Relaxed crystal structures

Ba3Cu2Ga (P63/mmc), relaxed in r2SCAN:
{"group": "P6_3/mmc", "cell": {"a": 4.329, "c": 27.158}, "sites": [["Ba", "2a", 0, 0, 0], ["Ba", "4f", "1/3", "2/3", 0.1412], ["Cu", "2c", "1/3", "2/3", 0.25], ["Cu", "2d", "1/3", "2/3", 0.75], ["Ga", "2b", 0, 0, 0.25]]}

Ba3Cu2Ga (P63/mcm), relaxed in r2SCAN:
{"group": "P6_3/mcm", "cell": {"a": 7.782, "c": 17.276}, "sites": [["Ba", "12k", 0.6729, 0, 0.1282], ["Cu", "2a", 0, 0, 0.25], ["Cu", "6g", 0.3383, 0, 0.25], ["Ga", "4c", "1/3", "2/3", 0.25]]}

Ba3Cu2Ga (Cmcm), relaxed in r2SCAN:
{"group": "Cmcm", "cell": {"a": 5.138, "b": 11.279, "c": 13.593}, "sites": [["Ba", "4c", 0, 0.1505, 0.25], ["Ba", "8f", 0, 0.1464, 0.5842], ["Ga", "4c", 0, 0.4585, 0.25], ["Cu", "8f", 0, 0.4598, 0.583]]}

Ba3Cu2Ga (Cmcm), relaxed in r2SCAN:
{"group": "Cmcm", "cell": {"a": 4.477, "b": 23.464, "c": 17.238}, "sites": [["Ga", "4c", 0, 0.0006, 0.25], ["Ga", "4c", 0, 0.2201, 0.25], ["Cu", "4c", 0, 0.3315, 0.25], ["Cu", "4c", 0, 0.5545, 0.25], ["Cu", "4c", 0, 0.6662, 0.25], ["Cu", "4c", 0, 0.889, 0.25], ["Ba", "8f", 0, 0.1104, 0.1265], ["Ba", "8f", 0, 0.4417, 0.1286], ["Ba", "8f", 0, 0.779, 0.1278]]}

Ba3Cu2Ga (P-3m1), relaxed in r2SCAN:
{"group": "P-3m1", "cell": {"a": 4.488, "c": 25.892}, "sites": [["Cu", "2d", "1/3", "2/3", 0], ["Ba", "2c", 0, 0, 0.079], ["Ba", "2d", "1/3", "2/3", 0.2452], ["Ba", "2d", "1/3", "2/3", 0.4116], ["Ga", "2c", 0, 0, 0.3289], ["Cu", "2d", "1/3", "2/3", 0.6711]]}

Ba3Cu2Ga (C2/m), relaxed in r2SCAN:
{"group": "C2/m", "cell": {"a": 7.776, "b": 13.701, "c": 8.973, "beta": 107.7}, "sites": [["Ga", "4i", 0.3339, 0, -0.0001], ["Cu", "8j", 0.1687, 0.1646, -0.0001], ["Ba", "4i", 0.085, 0, 0.2434], ["Ba", "8j", 0.0844, 0.3263, 0.2413]]}

Ba3Cu2Ga (C2/m), relaxed in r2SCAN:
{"group": "C2/m", "cell": {"a": 16.462, "b": 4.657, "c": 11.657, "beta": 104.91}, "sites": [["Cu", "4i", 0.0162, 0, 0.1125], ["Cu", "4i", 0.5347, 0, 0.2285], ["Ga", "4i", 0.5643, 0, 0.4552], ["Ba", "4i", 0.6233, 0, 0.0083], ["Ba", "4i", 0.0862, 0, 0.679], ["Ba", "4i", 0.1746, 0, 0.3465]]}

Ba3Cu2Ga (P21/m), relaxed in r2SCAN:
{"group": "P2_1/m", "cell": {"a": 8.922, "b": 4.489, "c": 11.175, "beta": 107.95}, "sites": [["Ga", "2e", 0.2273, 0.25, 0.3114], ["Cu", "2e", 0.0489, 0.25, 0.0631], ["Cu", "2e", 0.0508, 0.25, 0.462], ["Ba", "2e", 0.0711, 0.25, 0.7712], ["Ba", "2e", 0.6722, 0.25, 0.8814], ["Ba", "2e", 0.6727, 0.25, 0.4461]]}

Ba3Cu2Ga (P3m1), relaxed in r2SCAN:
{"group": "P3m1", "cell": {"a": 4.468, "c": 25.548}, "sites": [["Ba", "1a", 0, 0, 0], ["Cu", "1b", "1/3", "2/3", 0.0834], ["Ga", "1c", "2/3", "1/3", 0.084], ["Ba", "1a", 0, 0, 0.1775], ["Ga", "1b", "1/3", "2/3", 0.2709], ["Cu", "1c", "2/3", "1/3", 0.2711], ["Ba", "1a", 0, 0, 0.3554], ["Ba", "1b", "1/3", "2/3", 0.513], ["Ba", "1c", "2/3", "1/3", 0.6694], ["Cu", "1a", 0, 0, 0.7504], ["Cu", "1b", "1/3", "2/3", 0.7503], ["Ba", "1c", "2/3", "1/3", 0.8304]]}

Ba3Cu2Ga (C2/m), relaxed in r2SCAN:
{"group": "C2/m", "cell": {"a": 23.589, "b": 4.455, "c": 8.988, "beta": 106.32}, "sites": [["Cu", "4i", 0.0552, 0, -0.001], ["Cu", "4i", 0.6109, 0, -0.0013], ["Ga", "4i", 0.7212, 0, -0.0027], ["Ba", "4i", 0.5246, 0, 0.2357], ["Ba", "4i", 0.189, 0, 0.2463], ["Ba", "4i", 0.8632, 0, 0.2513]]}

Ba3Cu2Ga (C2/m), relaxed in r2SCAN:
{"group": "C2/m", "cell": {"a": 21.409, "b": 13.529, "c": 10.046, "beta": 111.29}, "sites": [["Ba", "4i", 0.0532, 0, 0.3697], ["Ba", "4i", 0.2775, 0, 0.3033], ["Ba", "4i", 0.389, 0, 0.0295], ["Ba", "8j", 0.055, 0.329, 0.3668], ["Ba", "8j", 0.1095, 0.1638, 0.9654], ["Ba", "8j", 0.2186, 0.1645, 0.6951], ["Cu", "4i", 0.1111, 0, 0.7237], ["Cu", "4i", 0.2243, 0, 0.9489], ["Cu", "8j", 0.0554, 0.1668, 0.612], ["Cu", "8j", 0.112, 0.3364, 0.7254], ["Ga", "4i", 0.4445, 0, 0.387], ["Ga", "8j", 0.2219, 0.3337, 0.9443]]}
